Relaxed structures: Pm-3m LuPd(110) on Pm-3m TlBr(110)

4 cells of LuPd(110) on 3 of TlBr(110), with [001] along [1-11]; the film is strained by +0.8% and +0.8% in the plane and −0.7% along its normal. The learned potential PET-MAD placed the film on the substrate, for up to three pairs of terminations. DFT then relaxed up to 6 Å on each side of the interface, with the rest of the substrate held and the rest of the film rigid, and the same atoms of each slab alone.

The interface (21 Br, 20 Lu, 20 Pd and 21 Tl atoms), relaxed in r2SCAN+rVV10:
82
Lattice="3.9523 5.5893 0 -7.9045 5.5893 0 0 0 43.2" pbc="T T F"
Br -1.994 2.802 7.149
Br 1.959 2.802 7.149
Tl -3.969 5.584 7.143
Tl -0.016 5.584 7.143
Tl 3.936 5.584 7.143
Br -1.994 8.392 7.149
Tl -0.005 2.798 9.894
Br -5.939 5.594 9.886
Br -1.987 5.594 9.886
Br 1.966 5.594 9.886
Tl -3.958 8.387 9.894
Tl -0.005 8.387 9.894
Tl 0 0 12.766
Br -1.976 2.795 12.766
Br 1.976 2.795 12.766
Tl -3.952 5.589 12.766
Tl 0 5.589 12.766
Br -1.976 8.384 12.766
Tl -3.952 2.795 15.561
Tl 0 2.795 15.561
Br -5.928 5.589 15.561
Br -1.976 5.589 15.561
Br 1.976 5.589 15.561
Tl -3.952 8.384 15.561
Tl 0 0 18.355
Br -1.976 2.795 18.355
Br 1.976 2.795 18.355
Tl -3.952 5.589 18.355
Tl 0 5.589 18.355
Br -1.976 8.384 18.355
Tl -3.945 2.807 20.99
Tl 0.051 2.727 21.109
Br -5.922 5.606 21.102
Br 1.983 5.573 21.091
Tl -3.988 8.459 21.106
Br -1.955 5.613 21.198
Tl -3.953 4.884 23.733
Tl 0.117 6.412 23.755
Tl -0.014 0.016 24.183
Br -1.428 3.034 24.232
Br -2.422 8.273 24.22
Br -5.878 8.374 24.242
Lu 0.252 4.12 26.324
Lu -4.065 7.152 26.329
Lu -1.996 1.503 26.598
Lu -5.777 4.172 26.594
Pd -2.896 4.394 26.783
Pd -0.925 6.881 26.786
Pd 3.079 4.434 26.881
Pd -6.898 6.83 26.872
Pd -0.882 2.909 28.776
Pd -2.932 8.364 28.783
Lu -1.909 5.634 28.947
Pd 1.038 5.588 28.893
Pd -4.854 5.679 28.881
Lu -3.884 2.84 28.992
Lu -7.835 5.635 29.049
Lu -5.862 8.427 28.972
Lu -1.908 1.441 31.359
Lu -5.86 4.236 31.359
Pd -2.896 4.236 31.359
Lu 0.068 4.236 31.359
Pd -6.848 7.03 31.359
Lu -3.884 7.03 31.359
Pd -0.92 7.03 31.359
Pd -4.872 9.825 31.359
Lu -3.885 2.839 33.694
Lu -7.837 5.634 33.694
Lu -1.909 5.634 33.694
Lu -5.861 8.429 33.694
Pd -0.919 2.84 33.825
Pd -4.871 5.634 33.825
Pd 1.057 5.634 33.825
Pd -2.895 8.429 33.825
Pd -2.898 4.243 35.895
Pd -6.85 7.038 35.895
Pd -0.921 7.038 35.895
Pd -4.874 9.833 35.895
Lu -1.905 1.448 36.139
Lu -5.857 4.242 36.139
Lu 0.071 4.242 36.139
Lu -3.881 7.037 36.139

The strained slab of Pm-3m LuPd(110) alone (20 Lu and 20 Pd atoms), relaxed in r2SCAN+rVV10:
40
Lattice="3.9523 5.5893 0 -7.9045 5.5893 0 0 0 23.04" pbc="T T F"
Lu -1.905 1.439 6.694
Lu -5.857 4.233 6.694
Lu 0.071 4.233 6.694
Lu -3.881 7.028 6.694
Pd -2.893 4.234 6.986
Pd -6.846 7.028 6.986
Pd -0.917 7.028 6.986
Pd -4.869 9.823 6.986
Pd -0.917 2.836 9.014
Pd -4.869 5.631 9.014
Pd 1.059 5.631 9.014
Pd -2.893 8.425 9.014
Lu -3.881 2.836 9.14
Lu -7.834 5.63 9.14
Lu -1.905 5.63 9.14
Lu -5.858 8.425 9.14
Lu -1.905 1.438 11.519
Lu -5.857 4.233 11.519
Pd -2.893 4.233 11.519
Lu 0.071 4.233 11.519
Pd -6.846 7.027 11.519
Lu -3.881 7.027 11.519
Pd -0.917 7.027 11.519
Pd -4.869 9.822 11.519
Lu -3.882 2.836 13.853
Lu -7.834 5.631 13.853
Lu -1.906 5.631 13.853
Lu -5.858 8.425 13.853
Pd -0.916 2.837 13.984
Pd -4.868 5.631 13.984
Pd 1.06 5.631 13.984
Pd -2.892 8.426 13.984
Pd -2.895 4.24 16.055
Pd -6.847 7.035 16.055
Pd -0.919 7.035 16.055
Pd -4.871 9.83 16.055
Lu -1.902 1.445 16.298
Lu -5.854 4.239 16.298
Lu 0.074 4.239 16.298
Lu -3.878 7.034 16.298
